Crystal record: PrScOS2 (P4/nmm)

This crystal was modelled from LaInOSe2 (P4/nmm; itself a constructed crystal) by replacing In by Sc, then replacing Se by S, then replacing La by Pr.

VASP relaxed the cell in PBEsol, with PBE PAW potentials (O, S, Sc_sv, Pr), a 520 eV cutoff, Gaussian smearing of 0.1 eV. A copy was also relaxed with the machine-learned potential MACE-MPA-0.

Computing times, on virtual CPUs of a shared Intel Xeon server
Method | k-points | One run
PBEsol (VASP) | 8×8×2 | 4.3 min on 4 CPUs
r2SCAN (VASP) | 8×8×2 | 16 min on 16 CPUs
HSE06 (VASP) | 4×4×1 | 5 min on 16 CPUs
MACE-MPA-0 | n/a | under 1 s on 1 CPU
One run is the wall time to compute the 10-atom cell from scratch, at fixed geometry with those k-points, plus any analysis of its bands, orbitals and charges, which differs between methods.

The formation energy's elemental references include the S8 molecule. PBEsol: Without U the 4f levels lie too near the Fermi level. The density of states is a broadened average over interpolated bands, and can be 20% or more from the value at the Fermi level itself. The spins were started parallel, and another order may lie lower.

The crystal is tetragonal (P4/nmm). Its primitive cell in POSCAR format:
PrScOS2
1.0
3.7525 0 0
0 3.7525 0
0 0 12.9455
O S Sc Pr
2 4 2 2
Direct
0 0 0
0.5 0.5 0
0.5 0 0.4051
0 0.5 0.5949
0.5 0 0.795
0 0.5 0.205
0.5 0 0.6093
0 0.5 0.3907
0.5 0 0.0994
0 0.5 0.9006

Formation energy (eV/atom): PBEsol gives −2.517, MACE-MPA-0 gives −2.444
Spin moment per atom (μB): PBEsol gives 0.35
Volume per atom (Å³): PBEsol gives 18.23, MACE-MPA-0 gives 20.14
Bulk modulus (GPa): MACE-MPA-0 gives 76
Density of states at E_F (states/eV per atom): PBEsol gives 1.55

It has no band gap in PBEsol, and the states at the Fermi level are mainly Pr f.

At 0 K, MACE-MPA-0 finds no imaginary vibration in a supercell of 40 atoms.